Relaxed structures: amorphous Zr58La42 oxynitride with 42% N

A learned potential made each cell by melting and quenching, and DFT then relaxed it at 0 K.

A cell of the glass, with its volume free (La17N25O34Zr23), relaxed in r2SCAN+rVV10:
99
Lattice="11.4562 0 0 0 11.4562 0 0 0 11.4562" pbc="T T T"
Zr 4.151 0.721 0.306
Zr 9.353 5.396 0.263
O 9.938 7.427 0.284
N 5.278 10.313 0.273
Zr 9.418 1.428 0.394
O 3.855 2.888 0.383
N 3.012 5.563 0.494
N 11.287 4.973 0.814
O 8.819 3.421 0.996
La 6.205 6.814 1.131
O 11.374 2.157 1.179
O 2.633 10.979 1.167
N 6.081 1.555 1.427
La 1.061 6.905 1.396
Zr 6.934 10.946 1.503
O 5.725 4.546 1.784
Zr 3.68 4.213 1.92
O 8.401 6.064 2.032
N 7.611 8.962 2.034
La 0.578 0.149 2.096
Zr 9.405 8.017 2.211
N 11.044 9.33 2.188
N 8.885 0.607 2.346
Zr 11.392 3.75 2.419
O 3.285 2.029 2.75
N 1.731 4.473 3.028
La 3.494 9.526 2.978
La 7.904 3.588 3.114
Zr 5.184 1.509 3.193
O 5.106 7.122 3.346
N 5.537 10.99 3.277
O 1.774 7.773 3.471
O 10.243 4.465 4.007
O 4.233 4.175 4.097
O 10.131 7.509 4.087
N 1.748 10.576 4.083
Zr 0.219 9.102 4.173
La 6.543 8.854 4.274
N 0.529 1.989 4.394
Zr 9.027 0.313 4.5
Zr 2.436 2.973 4.561
O 6.347 2.149 4.719
O 6.975 4.941 4.833
Zr 5.055 5.815 4.9
O 8.995 2.302 4.967
La 1.034 6.099 4.985
O 4.389 9.516 5.343
N 10.694 10.726 5.264
N 7.655 10.579 5.538
Zr 1.146 0.338 5.586
Zr 10.792 3.257 5.662
O 3.127 1.336 5.779
La 8.827 6.336 5.769
O 3.355 6.447 5.817
La 5.519 0.061 5.976
N 1.645 4.058 6.109
N 0.715 8.286 6.286
Zr 6.666 3.458 6.432
N 6.772 7.673 6.415
O 5.096 4.66 6.832
O 10.646 5.125 6.754
La 3.029 8.526 6.927
Zr 10.882 9.658 7.217
O 10.205 2.282 7.294
N 9.442 8.088 7.438
Zr 7.758 9.312 7.356
N 7.95 4.525 7.511
Zr 3.055 4.827 7.461
O 6.315 1.794 7.566
N 0.819 11.37 7.746
O 6.142 10.586 8.173
La 3.707 1.423 8.381
N 9.137 11.016 8.377
N 2.314 6.444 8.519
La 11.33 6.741 8.514
Zr 9.46 3.695 8.664
La 7.022 6.418 8.827
Zr 10.783 0.914 8.852
N 3.228 3.493 8.939
O 3.588 9.678 9
Zr 7.421 0.688 9.123
O 11.423 8.968 9.218
O 11.28 2.904 9.516
O 7.415 8.713 9.457
O 9.656 5.48 9.648
N 8.492 2.297 9.86
Zr 5.422 9.414 9.905
O 5.434 1.198 10.091
Zr 3.251 6.804 10.348
N 5.195 7.373 10.268
La 1.645 10.251 10.288
O 2.634 0.993 10.353
La 9.466 9.539 10.511
La 1.673 3.353 10.749
N 10.841 0.14 10.835
O 7.275 5.426 10.951
O 7.95 11.38 11.095
La 6.233 3.273 11.181
O 2.101 8.162 11.251

A cell of the glass, with its volume free (La16N24O34Zr23), relaxed in r2SCAN+rVV10:
97
Lattice="11.3541 0 0 0 11.3541 0 0 0 11.3541" pbc="T T T"
N 6.731 4.981 0.044
N 1.61 1.025 0.106
O 10.536 2.304 0.164
O 10.176 10.346 0.164
La 5.509 10.789 0.315
N 1.451 7.651 0.456
N 9.388 6.696 0.553
Zr 0.99 3.36 0.849
O 3.275 10.106 0.796
La 4.742 4.067 0.99
Zr 8.507 1.595 1.062
Zr 11.174 0.419 1.156
O 4.623 1.467 1.383
Zr 11.352 6.825 1.547
Zr 8.145 5.323 1.617
La 3.545 7.825 1.671
La 8.137 9.091 1.712
N 7.277 0.162 1.824
Zr 2.739 0.629 1.753
O 5.648 9.043 2.017
N 7.703 3.058 2.062
O 0.663 4.949 2.102
N 1.84 2.473 2.584
N 10.05 1.429 2.694
N 1.046 11.097 2.651
O 10.08 8.189 2.904
Zr 6.154 1.621 3.028
O 9.626 4.791 2.968
N 7.343 6.563 3.016
O 4.09 5.873 3.207
O 1.236 7.144 3.329
N 5.4 3.53 3.396
O 3.479 8.798 3.77
Zr 8.917 3.002 3.894
O 4.567 0.337 3.967
Zr 0.388 1.477 4.017
Zr 5.307 9.719 3.96
La 0.571 9.313 4.133
Zr 0.014 5.024 4.155
Zr 5.916 5.48 4.334
La 3.305 3.41 4.385
Zr 8.675 7.512 4.493
N 7.289 9.216 4.556
N 7.476 1.536 4.693
Zr 2.866 6.885 4.708
N 10.801 3.194 4.951
O 7.684 4.281 5.089
N 1.839 5.14 5.207
O 10.161 6.197 5.35
N 11.195 11.325 5.344
O 4.793 6.952 5.584
La 8.816 10.961 5.648
O 2.058 1.615 5.673
O 9.927 8.816 5.683
Zr 3.766 0.312 6.048
N 5.041 4.371 5.987
O 7.421 6.823 5.998
Zr 6.455 2.788 6.092
N 2.006 8.142 6.14
N 4.803 9.833 6.142
Zr 6.38 8.528 6.673
N 4.941 1.544 6.994
Zr 0.719 0.438 7.126
La 11.331 7.567 7.119
La 1.247 4.105 7.225
La 8.581 5.148 7.16
Zr 4.673 5.713 7.464
Zr 3.314 8.883 7.509
O 7.572 9.98 7.566
N 2.434 10.821 7.632
N 7.678 2.686 7.753
O 10.883 5.438 8.008
N 5.144 7.78 8.149
O 10.32 11.315 8.179
O 0.846 2.11 8.368
N 2.942 5.153 8.449
La 6.404 0.551 8.52
O 6.336 5.189 8.556
O 8.492 7.12 8.89
La 9.913 2.185 9.203
O 2.369 7.975 9.158
O 10.937 8.071 9.421
La 9.119 9.481 9.419
La 3.163 1.87 9.588
O 9.03 4.358 9.649
O 4.548 0.025 9.663
Zr 6.959 3.67 9.796
Zr 10.032 6.14 10.008
O 5.218 2.788 10.157
Zr 2.341 6.068 10.23
La 6.35 7.054 10.162
O 7.877 1.626 10.388
La 1.438 9.55 10.542
O 0.42 5.292 10.81
O 7.247 9.25 10.831
O 2.619 3.865 11.167
O 4.087 6.327 11.216

A cell of the glass, with its volume free (La17N25O34Zr23), relaxed in r2SCAN+rVV10:
99
Lattice="11.5554 0 0 0 11.5554 0 0 0 11.5554" pbc="T T T"
Zr 8.395 2.37 0.218
O 1.373 2.898 0.408
La 4.05 11.089 0.385
O 7.892 4.499 0.453
O 3.433 5.134 0.542
Zr 11.197 6.953 0.476
La 8.455 10.391 0.545
O 6.102 9.899 0.717
Zr 0.835 10.006 0.812
N 6.005 6.854 0.93
Zr 3.978 6.98 1.141
Zr 8.117 6.468 1.33
Zr 11.392 3.613 1.568
N 7.945 0.989 1.734
O 4.813 1.21 1.699
N 10.686 10.86 1.762
La 3.273 2.921 1.869
N 10.369 5.57 2.022
O 8.446 8.506 2.145
N 0.698 7.909 2.182
O 9.497 3.022 2.287
N 2.292 10.497 2.313
O 5.41 3.687 2.458
La 6.145 8.816 2.81
Zr 9.818 0.926 2.867
N 0.228 1.828 2.921
Zr 6.366 1.837 2.867
N 1.34 4.456 2.945
N 3.979 7.78 3.066
N 7.772 6.089 3.454
Zr 0.363 6.181 3.47
Zr 2.112 8.681 3.49
Zr 1.421 0.198 3.704
Zr 9.143 4.498 3.695
La 10.18 9.249 3.695
N 2.788 1.718 4.206
O 7.563 3.279 4.299
La 5.674 5.093 4.271
N 5.88 0.697 4.427
Zr 1.06 3.073 4.506
N 9.326 11.349 4.47
O 10.229 6.172 4.803
N 1.418 7.251 4.908
N 0.863 10.053 4.891
O 10.6 3.73 4.985
N 6.682 8.562 5.121
Zr 8.198 7.165 5.279
Zr 4.323 1.297 5.58
O 4.826 3.357 5.678
O 0.614 1.492 5.833
La 7.164 10.834 5.807
O 9.69 8.495 6.009
La 4.298 8.458 6.181
O 4.467 6.016 6.267
N 1.478 4.182 6.395
N 7.475 5.641 6.384
Zr 0.711 8.49 6.45
O 4.098 10.968 6.427
Zr 11.154 5.237 6.555
La 10.625 11.509 6.616
La 7.759 3.093 6.737
Zr 3.582 4.442 7.115
N 6.499 1.148 7.62
O 3.315 2.101 7.628
Zr 1.321 2.384 7.553
N 2.399 8.68 7.56
O 8.639 10.606 7.597
O 9.849 4.413 7.711
O 11.461 6.89 7.734
O 9.297 1.621 7.893
Zr 6.117 6.017 7.856
O 11.347 9.714 7.961
O 5.486 7.966 8.116
O 5.479 4.003 8.233
O 0.706 0.666 8.387
La 2.633 10.895 8.493
La 9.553 8.652 8.568
N 3.11 5.33 8.945
Zr 8.03 0.511 8.96
Zr 5.204 1.913 9.08
O 0.885 3.223 9.3
La 1.988 7.406 9.462
N 7.081 6.047 9.61
O 4.527 0.069 9.685
La 9.303 5.05 9.923
O 7.887 9.948 9.912
N 6.925 2.259 10.283
La 6.144 8.344 10.341
Zr 2.283 4.201 10.447
La 0.064 1.306 10.538
O 3.921 2.922 10.582
O 9.258 0.733 10.726
O 0.695 5.654 10.936
O 0.349 8.537 10.947
La 5.751 4.548 11.016
N 1.731 11.155 10.983
O 3.697 8.25 11.149
N 9.324 7.119 11.241
O 10.249 3.228 11.31

A cell of the glass, with its volume free (La17N25O34Zr23), relaxed in r2SCAN+rVV10:
99
Lattice="11.5203 0 0 0 11.5203 0 0 0 11.5203" pbc="T T T"
N 1.194 0.392 0.144
La 3.54 6.503 0.102
O 9.747 0.695 0.171
N 8.49 7.929 0.175
O 1.123 7.404 0.336
N 4.73 10.386 0.329
O 10.217 3.169 0.393
Zr 7.152 6.527 0.538
La 1.985 9.58 0.49
N 7.109 2.105 0.587
Zr 10.608 7.446 0.556
O 5.326 4.997 0.841
N 1.517 3.166 0.918
La 8.833 10.275 1.225
Zr 11.334 1.571 1.307
O 3.423 8.233 1.781
N 10.841 5.68 1.867
O 6.018 7.484 2.005
Zr 5.223 9.31 2.038
La 4.113 3.333 2.137
O 2.673 5.458 2.346
O 8.026 5.761 2.301
La 8.67 3.547 2.42
N 10.053 8.408 2.372
Zr 0.791 4.472 2.504
O 6.955 10.34 2.456
O 10.795 11.411 2.579
O 4.821 1.304 3.191
N 11.207 2.661 3.153
O 1.559 9.593 3.189
Zr 9.844 6.603 3.595
O 8.47 1.535 3.707
O 5.748 4.084 3.716
Zr 11.1 9.466 3.677
La 2.47 7.365 3.759
La 2.868 0.085 3.865
O 4.611 9.981 3.872
La 6.348 6.246 3.993
O 2.683 2.731 4.055
La 6.606 0.151 4.249
Zr 10.249 0.911 4.372
O 0.76 5 4.48
O 8.204 7.404 4.594
O 9.072 4.738 4.661
O 4.495 7.537 4.917
N 11.152 7.724 4.878
Zr 0.947 2.87 5.034
O 0.925 0.717 5.074
N 9.927 10.548 5.148
La 4.824 2.687 5.269
O 4.326 0.329 5.782
O 10.437 2.317 6.008
Zr 4.71 9.27 6.02
O 6.682 10.129 6.167
Zr 8.696 3.696 6.344
La 8.601 8.749 6.296
N 7.132 2.248 6.48
La 0.301 5.974 6.644
N 2.788 9.576 6.74
La 0.343 10.053 6.737
N 1.314 3.641 6.864
O 2.65 6.095 7.177
N 4.155 2.842 7.516
N 7.374 4.901 7.517
La 3.233 0.574 7.779
O 0.706 8.033 7.848
N 10.221 4.393 7.948
N 4.96 8.165 7.878
O 0.797 0.456 8.014
Zr 11.338 2.532 7.997
La 7.705 0.274 8.07
Zr 6.135 3.269 8.064
Zr 2.724 7.935 8.137
Zr 2.789 4.229 8.251
O 9.643 9.968 8.27
N 8.041 7.411 8.448
Zr 6.044 6.614 8.658
N 9.677 1.556 8.989
Zr 8.865 5.523 9.049
O 4.869 11.341 9.183
O 5.092 4.749 9.313
N 1.427 2.951 9.445
N 6.783 2.009 9.526
O 2.341 5.638 9.804
Zr 8.66 8.816 9.822
La 11.019 11.292 9.882
O 3.09 8.732 10.027
Zr 5.208 9.4 10.002
N 7.275 10.325 10.146
O 10.339 6.444 10.192
N 5.748 7.394 10.543
Zr 8.738 2.306 10.717
N 7.858 4.703 10.716
La 0.348 4.778 10.711
Zr 2.329 1.986 11.038
Zr 6.019 3.676 11.029
Zr 5.753 0.69 11.105
O 10.595 9.358 11.059
N 4.368 2.218 11.347

A cell of the glass, with its volume free (La16N24O34Zr23), relaxed in r2SCAN+rVV10:
97
Lattice="11.3543 0 0 0 11.3543 0 0 0 11.3543" pbc="T T T"
O 3.113 7.876 0.135
N 11.311 6.997 0.402
Zr 4.393 9.531 0.516
O 3.194 3.315 0.555
O 10.399 4.457 0.786
La 3.603 5.762 0.911
Zr 10.557 8.899 0.871
O 8.769 9.986 0.882
O 5.785 11.091 0.917
La 10.091 0.911 1.283
Zr 8.45 4.122 1.548
Zr 2.211 0.2 1.703
Zr 5.939 1.618 1.759
N 0.417 10.383 1.858
N 7.893 0.917 2.052
N 0.949 2.067 2.109
Zr 11.084 5.895 2.14
N 5.544 8.575 2.07
N 1.576 4.974 2.192
Zr 7.193 10.145 2.221
O 6.606 3.536 2.294
N 3.945 1.417 2.548
O 8.796 5.743 2.621
Zr 2.834 3.113 2.723
O 9.428 2.893 2.851
O 10.935 7.932 2.915
N 3.149 10.106 2.915
Zr 1.25 9.253 3.466
N 6.298 0.166 3.744
Zr 11.322 2.933 3.772
N 3.883 4.565 3.855
Zr 4.401 8.423 3.869
O 8.122 9.312 3.914
N 2.465 7.616 4.107
Zr 8.126 1.54 4.192
La 6.306 4.943 4.217
Zr 4.411 0.246 4.287
Zr 2.017 5.615 4.302
N 11.215 5.146 4.413
O 10.243 1.246 4.509
La 9.293 7.266 4.601
N 1.807 3.027 4.831
O 6.035 7.4 4.848
O 1.067 10.282 5.158
Zr 6.851 9.821 5.449
N 7.404 2.982 5.456
N 4.731 9.801 5.468
O 8.054 5.776 5.838
N 4.474 1.625 5.897
Zr 3.771 3.542 5.899
N 7.779 0.251 6.023
O 10.352 8.502 6.244
La 10.154 11.043 6.204
N 5.169 5.037 6.423
O 2.145 5.822 6.434
La 1.863 0.9 6.54
La 1.281 8.197 6.78
Zr 6.478 1.621 6.927
La 0.506 4.203 6.891
Zr 6.396 6.677 6.889
O 7.312 8.707 7.088
O 11.13 1.721 7.237
Zr 8.318 4.202 7.209
O 2.532 3.231 7.628
O 0.448 10.366 7.843
La 4.557 9.648 8.199
O 5.108 7.296 8.319
O 2.855 0.155 8.418
N 7.711 2.542 8.401
N 10.058 4.03 8.367
O 5.692 0.425 8.519
La 3.73 5.411 8.544
N 7.402 5.492 8.52
La 9.737 8.98 8.625
O 5.024 3.373 8.721
O 0.059 7.079 8.659
O 2.451 8.572 8.747
O 9.178 11.326 8.82
Zr 9.828 1.966 8.988
Zr 1.268 10.887 9.708
La 3.944 1.705 9.806
Zr 6.643 3.829 9.822
O 0.396 1.348 10.142
La 9.806 5.734 10.068
La 7.199 0.061 10.249
O 2.036 5.508 10.298
Zr 1.358 7.583 10.275
O 8.815 7.83 10.328
N 5.65 9.405 10.256
La 6.568 7.231 10.372
N 0.117 9.371 10.457
O 5.131 5.339 10.572
O 9.192 2.237 10.908
O 6.049 2.144 11.048
O 7.761 4.971 11.207
N 2.879 11.067 11.205
La 1.009 3.49 11.293

A cell of the glass, with its volume free (La17N25O34Zr23), relaxed in r2SCAN+rVV10:
99
Lattice="11.4635 0 0 0 11.4635 0 0 0 11.4635" pbc="T T T"
Zr 10.581 5.457 0.41
La 5.722 2.964 0.529
N 9.799 3.466 0.524
Zr 2.327 4.35 0.633
Zr 8.41 8.367 0.613
Zr 5.361 6.879 0.718
La 5.45 10.701 0.653
O 7.482 1.008 0.838
La 2.055 7.882 0.823
O 0.616 9.649 0.763
Zr 9.408 0.241 1.197
O 3.694 0.638 1.172
N 4.403 8.616 1.211
N 0.917 5.75 1.345
O 3.431 3.359 2.009
O 0.055 0.371 2.125
O 9.45 5.656 2.121
N 9.436 9.769 2.069
O 7.199 7.873 2.217
Zr 9.21 3.497 2.364
O 7.157 3.528 2.468
N 5.053 5.946 2.557
Zr 11.444 9.823 2.779
Zr 3.243 1.422 2.976
O 9.321 1.459 2.996
O 6.528 10.463 3.194
N 1.511 8.469 3.354
La 7.29 5.842 3.489
La 4.971 8.679 3.49
Zr 4.222 4.473 3.698
O 10.698 3.7 3.812
La 0.065 6.19 3.843
Zr 8.285 9.209 3.8
La 7.021 1.285 3.896
Zr 11.232 1.417 4.122
O 1.692 2.047 4.118
N 4.699 2.223 4.09
O 3.377 11.05 4.103
O 2.518 5.069 4.433
N 10.021 8.263 4.565
N 0.341 10.819 4.75
O 9.15 5.738 4.852
N 6.993 7.97 5.041
Zr 2.19 9.497 5.029
O 5.567 4.93 5.224
N 8.054 2.856 5.548
O 3.847 8.343 5.556
N 8.578 10.474 5.553
Zr 4.101 0.748 5.822
Zr 9.718 3.99 5.803
N 10.922 2.135 5.985
La 1.713 3.55 6.048
O 0.118 5.251 6.14
Zr 10.658 9.563 6.064
N 6.052 0.534 6.165
Zr 8.73 7.181 6.377
Zr 6.875 10.049 6.519
La 5.287 6.858 6.618
O 1.137 8.915 6.667
La 6.043 3.211 6.772
La 8.985 1.062 7.037
N 3.6 2.299 7.157
N 3.382 10.816 7.175
O 8.904 5.383 7.376
La 1.137 0.415 7.612
O 10.191 7.984 7.555
N 7.212 8.036 7.739
O 10.511 10.812 7.739
O 5.875 4.991 8.25
La 0.197 6.073 8.336
N 7.183 10.946 8.418
N 0.507 2.548 8.518
O 2.583 4.894 8.481
La 2.783 8.888 8.595
Zr 4.71 0.236 8.768
O 4.389 7.219 8.75
N 8.604 2.326 9.092
Zr 2.36 2.899 9.266
Zr 4.33 5.37 9.549
La 7.902 5.575 9.549
Zr 6.683 9.052 9.484
O 1.209 10.502 9.526
O 2.974 0.998 9.605
O 1.037 7.702 9.75
O 10.353 4.922 9.836
La 10.708 9.426 9.761
N 4.784 9.99 9.807
Zr 7.83 0.679 10.079
Zr 10.495 2.678 10.065
O 5.827 1.304 10.236
O 3.802 3.645 10.644
N 10.234 0.629 10.833
N 6.94 7.477 10.864
O 6.023 4.978 10.979
N 8.059 10.049 10.954
N 1.183 3.025 11.149
O 9.845 7.307 11.128
O 3.53 6.157 11.342
La 1.369 0.402 11.453
